Relaxed surfaces of FeMn6NbAs2 (P4mm)

Miller indices refer to the conventional cell with roughly a = 3.7 Å, c = 10.2 Å. A slab's termination, or an adsorbate's site, needn't be the most stable one. Unless it was free, the lattice is the bulk crystal's, which may come from another functional.

A (001) slab (2 As, 1 Fe, 6 Mn and 1 Nb atoms, net moment 7.8 μB), relaxed in RPBE with the first 5 atoms held:
10
Lattice="3.6516 0 0 0 3.6516 0 0 0 22.989" pbc="T T F"
Mn 1.826 1.826 6.479
As 0 0 6.688
Mn 1.826 0 8.503
Mn 0 1.826 8.503
Mn 1.826 1.826 10.216
Fe 0 0 10.254
Mn 1.826 0 12.035
Mn 0 1.826 12.035
As 1.826 1.826 13.926
Nb 0 0 14.107

A (001) slab with H added as an adsorbate (8 As, 4 Fe, 1 H, 24 Mn and 4 Nb atoms, net moment 31.7 μB), relaxed in RPBE with the first 20 atoms held:
41
Lattice="7.3031 0 0 0 7.3031 0 0 0 22.989" pbc="T T F"
Mn 1.826 1.826 6.479
Mn 5.477 1.826 6.479
Mn 1.826 5.477 6.479
Mn 5.477 5.477 6.479
As 0 0 6.688
As 3.652 0 6.688
As 0 3.652 6.688
As 3.652 3.652 6.688
Mn 1.826 0 8.503
Mn 5.477 0 8.503
Mn 0 1.826 8.503
Mn 3.652 1.826 8.503
Mn 1.826 3.652 8.503
Mn 5.477 3.652 8.503
Mn 0 5.477 8.503
Mn 3.652 5.477 8.503
Mn 1.826 1.826 10.216
Mn 5.477 1.826 10.216
Mn 1.826 5.477 10.216
Mn 5.477 5.477 10.216
Fe 0 0 10.262
Fe 3.652 0 10.258
Fe 0 3.652 10.258
Fe 3.652 3.652 10.261
Mn 1.836 0 12.034
Mn 5.467 0 12.034
Mn 0 1.836 12.034
Mn 3.652 1.827 12.039
Mn 1.827 3.652 12.039
Mn 5.476 3.652 12.039
Mn 0 5.467 12.034
Mn 3.652 5.476 12.039
As 1.818 1.818 13.911
As 5.486 1.817 13.911
As 1.817 5.486 13.911
As 5.486 5.486 13.911
Nb 3.651 0 14.121
Nb 0 3.651 14.121
Nb 3.652 3.652 14.101
Nb 0 0 14.24
H 0 0 16.062

A (001) slab with S added as an adsorbate (8 As, 4 Fe, 24 Mn, 4 Nb and 1 S atoms, net moment 31.5 μB), relaxed in RPBE with the first 20 atoms held:
41
Lattice="7.3031 0 0 0 7.3031 0 0 0 22.989" pbc="T T F"
Mn 1.826 1.826 6.479
Mn 5.477 1.826 6.479
Mn 1.826 5.477 6.479
Mn 5.477 5.477 6.479
As 0 0 6.688
As 3.652 0 6.688
As 0 3.652 6.688
As 3.652 3.652 6.688
Mn 1.826 0 8.503
Mn 5.477 0 8.503
Mn 0 1.826 8.503
Mn 3.652 1.826 8.503
Mn 1.826 3.652 8.503
Mn 5.477 3.652 8.503
Mn 0 5.477 8.503
Mn 3.652 5.477 8.503
Mn 1.826 1.826 10.216
Mn 5.477 1.826 10.216
Mn 1.826 5.477 10.216
Mn 5.477 5.477 10.216
Fe 0 0 10.253
Fe 3.651 0 10.28
Fe 0 3.651 10.28
Fe 3.652 3.652 10.27
Mn 1.826 0 12.032
Mn 5.476 0 12.032
Mn 0 1.826 12.032
Mn 3.651 1.827 12.049
Mn 1.827 3.651 12.049
Mn 5.476 3.651 12.048
Mn 0 5.477 12.032
Mn 3.651 5.476 12.048
As 1.791 1.79 13.871
As 5.512 1.793 13.869
As 1.792 5.512 13.87
As 5.51 5.51 13.867
Nb 3.652 0.001 14.117
Nb 3.648 3.65 14.07
Nb 0.002 3.652 14.117
Nb 7.302 -0.001 14.63
S 7.297 7.3 16.834

A (001) slab with S added as an adsorbate (8 As, 4 Fe, 24 Mn, 4 Nb and 1 S atoms, net moment 32 μB), relaxed in RPBE with the first 20 atoms held:
41
Lattice="7.3031 0 0 0 7.3031 0 0 0 22.989" pbc="T T F"
Mn 1.826 1.826 6.479
Mn 5.477 1.826 6.479
Mn 1.826 5.477 6.479
Mn 5.477 5.477 6.479
As 0 0 6.688
As 3.652 0 6.688
As 0 3.652 6.688
As 3.652 3.652 6.688
Mn 1.826 0 8.503
Mn 5.477 0 8.503
Mn 0 1.826 8.503
Mn 3.652 1.826 8.503
Mn 1.826 3.652 8.503
Mn 5.477 3.652 8.503
Mn 0 5.477 8.503
Mn 3.652 5.477 8.503
Mn 1.826 1.826 10.216
Mn 5.477 1.826 10.216
Mn 1.826 5.477 10.216
Mn 5.477 5.477 10.216
Fe 0 3.66 10.263
Fe 3.652 3.657 10.264
Fe 0 7.295 10.263
Fe 3.652 7.298 10.264
Mn 3.652 1.826 11.962
Mn 1.815 3.677 12.03
Mn 5.489 3.677 12.03
Mn 0 5.477 12.025
Mn 1.815 7.277 12.03
Mn 5.489 7.277 12.03
Mn 0 1.826 12.059
Mn 3.652 5.477 12.05
As 1.948 1.826 13.727
As 5.355 1.826 13.727
As 1.643 5.477 14.005
As 5.66 5.477 14.005
Nb 3.652 3.794 14.065
Nb 3.652 7.16 14.065
Nb 0 0.23 14.426
Nb 0 3.422 14.426
S 0 1.826 16.277

A (001) slab (8 As, 4 Fe, 24 Mn and 4 Nb atoms, net moment 31.4 μB), relaxed in RPBE with the first 20 atoms held:
40
Lattice="7.3031 0 0 0 7.3031 0 0 0 22.989" pbc="T T F"
Mn 1.826 1.826 6.479
Mn 5.477 1.826 6.479
Mn 1.826 5.477 6.479
Mn 5.477 5.477 6.479
As 0 0 6.688
As 3.652 0 6.688
As 0 3.652 6.688
As 3.652 3.652 6.688
Mn 1.826 0 8.503
Mn 5.477 0 8.503
Mn 0 1.826 8.503
Mn 3.652 1.826 8.503
Mn 1.826 3.652 8.503
Mn 5.477 3.652 8.503
Mn 0 5.477 8.503
Mn 3.652 5.477 8.503
Mn 1.826 1.826 10.216
Mn 5.477 1.826 10.216
Mn 1.826 5.477 10.216
Mn 5.477 5.477 10.216
Fe 3.652 0.001 10.247
Fe 0 3.653 10.246
Fe 3.652 3.651 10.247
Fe 0 7.302 10.246
Mn 1.825 0 12.027
Mn 5.478 0 12.027
Mn 0 1.826 12.032
Mn 3.652 1.826 12.025
Mn 1.825 3.652 12.027
Mn 5.478 3.652 12.027
Mn 0 5.477 12.026
Mn 3.652 5.477 12.033
As 1.85 1.826 13.918
As 5.453 1.826 13.918
As 1.802 5.477 13.925
As 5.501 5.477 13.925
Nb 0 0.029 14.106
Nb 0 3.622 14.106
Nb 3.652 3.685 14.107
Nb 3.652 7.269 14.107
